Relaxed surfaces of Ag2SiMgTe4 (I-4)

Miller indices refer to the conventional cell with roughly a = 6.4 Å, c = 12.2 Å. A slab's termination, or an adsorbate's site, needn't be the most stable one. Unless it was free, the lattice is the bulk crystal's, which may come from another functional.

A (101) slab (6 Ag, 3 Mg, 3 Si and 12 Te atoms), relaxed in r2SCAN with the first 11 atoms held:
24
Lattice="6.3841 0 0 -3.1921 6.9193 0 0 0 30.5397" pbc="T T F"
Mg 0 1.251 11.448
Te 1.465 6.055 12.011
Ag 3.192 3.974 12.864
Te 1.475 1.888 13.727
Ag 0 6.698 14.28
Te -1.465 4.471 15.058
Si 0 2.502 15.696
Te 4.909 0.537 16.325
Mg 3.192 5.225 17.112
Te 1.465 3.11 17.676
Ag 3.192 1.029 18.528
Te 0.938 4.783 7.758
Ag 3.084 6.199 8.322
Ag 2.855 3.319 8.983
Te 1.859 0.657 9.402
Si 0.015 5.485 10.017
Te -1.47 3.526 10.691
Te -1.705 5.84 19.354
Ag 0.175 3.893 20.102
Te 5.027 1.598 20.544
Si 3.233 6.519 21.368
Mg 2.798 2.174 22.029
Te 1.712 4.697 22.2
Te 1.375 0.269 23.32

A (110) slab (12 Ag, 6 Mg, 6 Si and 24 Te atoms), relaxed in r2SCAN with the first 24 atoms held:
48
Lattice="9.0285 0 0 0 12.2781 0 0 0 27.9428" pbc="T T F"
Te 0.008 4.686 11.536
Te 4.522 10.825 11.536
Ag 2.257 3.07 11.714
Mg 6.771 3.07 11.714
Mg 2.257 9.209 11.714
Ag 6.771 9.209 11.714
Te 4.507 4.686 11.893
Te 9.021 10.825 11.893
Si 0 0 13.971
Ag 4.514 0 13.971
Te 2.079 1.453 13.964
Te 6.95 1.453 13.979
Ag 0 6.139 13.971
Si 4.514 6.139 13.971
Te 2.435 7.592 13.979
Te 6.593 7.592 13.964
Te 4.522 4.686 16.05
Te 0.008 10.825 16.05
Mg 2.257 3.07 16.229
Ag 6.771 3.07 16.229
Ag 2.257 9.209 16.229
Mg 6.771 9.209 16.229
Te 9.021 4.686 16.407
Te 4.507 10.825 16.407
Te 4.864 11.049 7.37
Te 9 4.702 7.469
Ag 3.283 9.13 8.16
Mg 2.063 4.244 9.143
Te 7.19 8.095 9.115
Te 2.476 1.489 9.308
Te 6.543 1.748 9.303
Si 8.827 6.224 9.392
Si 4.646 0.057 9.456
Te 2.221 7.227 9.643
Ag 8.94 0.635 10.044
Ag 5.222 6.79 10.319
Ag 8.321 0.651 17.624
Ag 4.603 6.774 17.898
Te 2.294 1.088 18.3
Si 8.897 6.197 18.487
Si 4.716 0.085 18.551
Te 2.039 7.628 18.635
Te 7 7.887 18.64
Te 6.352 1.956 18.828
Mg 2.452 10.383 18.8
Ag 1.231 2.991 19.783
Te 4.543 10.841 20.474
Te 8.679 4.91 20.573

A (101) slab (12 Ag, 6 Mg, 6 Si and 24 Te atoms), relaxed in r2SCAN with the first 26 atoms held:
48
Lattice="7.6201 0 0 -2.2715 11.594 0 0 0 31.3926" pbc="T T F"
Mg 3.81 5.273 11.448
Mg -1.136 11.07 11.448
Te -0.061 1.931 12.011
Te 2.613 7.728 12.011
Ag 4.946 1.234 12.864
Ag 0 7.031 12.864
Te 3.771 3.666 13.727
Te -1.175 9.463 13.727
Ag 1.136 2.991 14.28
Ag 3.81 8.788 14.28
Te -0.272 5.254 15.058
Te 2.402 11.051 15.058
Si 4.946 4.749 15.696
Si 0 10.546 15.696
Te 1.105 1.115 16.325
Te 3.78 6.912 16.325
Mg 6.082 0.71 17.112
Mg 1.136 6.507 17.112
Te 4.885 3.164 17.676
Te -0.061 8.961 17.676
Ag 2.272 2.467 18.528
Ag 4.946 8.264 18.528
Te 1.096 4.9 19.391
Te 3.771 10.697 19.391
Ag 6.082 4.225 19.944
Ag 1.136 10.022 19.944
Te 1.775 8.45 7.842
Te 6.527 2.957 7.897
Ag 6.868 0.421 8.463
Ag -0.444 7.658 9.064
Ag 4.292 2.034 9.202
Te 2.44 4.101 9.334
Te 5.154 9.637 9.459
Si 0.093 3.563 10.03
Si 2.672 9.245 9.954
Te 1.528 11.432 10.721
Te 6.466 5.676 10.755
Te 2.012 0.714 20.651
Te 4.637 6.523 20.746
Mg -1.676 8.948 21.068
Si 7.182 0.443 21.325
Si 2.202 6.039 21.353
Mg 3.452 2.815 21.683
Te 0.747 7.996 22.128
Te 6.151 2.541 22.164
Ag 2.745 9.671 22.445
Te 2.286 4.593 23.34
Te 5.135 10.463 23.27

A (121) slab (8 Ag, 4 Mg, 4 Si and 16 Te atoms), relaxed in r2SCAN with the first 13 atoms held:
32
Lattice="7.6201 0 0 0.4028 11.8076 0 0 0 26.2187" pbc="T T F"
Te 2.402 2.475 11.053
Si 7.62 1.726 11.371
Te 1.499 6.807 11.905
Ag 6.484 5.949 12.067
Te 7.962 11.193 12.348
Ag 5.349 10.173 12.762
Te 6.454 3.322 12.961
Mg 3.81 2.589 13.457
Te 5.076 7.562 13.834
Si 2.674 6.812 14.152
Te 3.771 0.086 14.685
Ag 1.539 11.036 14.847
Te 2.613 4.472 15.129
Te 7.767 8.75 8.245
Ag 7.228 11.295 8.669
Te 6.583 2.065 9.089
Te 5.454 5.658 9.345
Si 5.67 8.052 9.357
Ag 4.337 0.78 9.998
Te 4.18 9.883 10.105
Ag 3.164 5.112 10.631
Mg 1.503 9.271 10.715
Ag 7.392 3.654 15.688
Te 1.422 8.373 15.71
Mg 6.361 7.4 16.391
Te 7.557 0.86 16.785
Si 5.181 0.048 16.934
Ag 4.553 3.886 17.005
Mg 2.74 11.011 17.337
Te 6.727 5.184 17.848
Te 5.176 9.575 17.892
Te 3.741 1.518 18.326

A (102) slab (10 Ag, 5 Mg, 5 Si and 20 Te atoms), relaxed in r2SCAN with the first 8 atoms held:
40
Lattice="6.3841 0 0 0 17.7138 0 0 0 23.5428" pbc="T T F"
Te 4.657 15.357 11.625
Te 4.909 2.192 11.735
Si 0 4.255 11.768
Te 4.92 6.326 11.792
Ag 0 8.684 11.768
Ag 0 13.112 11.768
Mg 0 17.541 11.768
Te 4.667 10.86 11.918
Te 4.591 2.239 6.647
Te 4.82 6.74 7.281
Te 4.886 10.765 7.286
Te 4.406 15.476 7.438
Ag 5.848 0.16 7.952
Mg 5.816 4.15 7.987
Si 5.966 8.716 8.107
Ag 5.784 13.242 8.07
Ag 3.775 1.949 9.209
Te 1.604 8.675 9.468
Mg 3.206 11.059 9.549
Te 1.683 13.338 9.539
Si 3.113 15.455 9.534
Ag 3.19 6.248 9.605
Te 1.754 17.584 9.59
Te 1.526 4.042 9.754
Te 1.285 4.267 13.948
Te 1.719 8.665 13.925
Te 1.879 12.994 13.912
Ag 3.248 2.362 13.956
Si 3.135 10.752 13.968
Mg 3.337 6.286 14.201
Ag 3.597 15.35 14.214
Te 1.29 17.237 14.218
Mg 5.941 12.847 15.332
Si 5.503 17.043 15.371
Ag 5.852 8.193 15.516
Ag 5.396 3.77 15.582
Te 4.482 10.664 16.061
Te 4.36 1.298 16.259
Te 4.515 6.117 16.604
Te 4.886 15.039 16.681
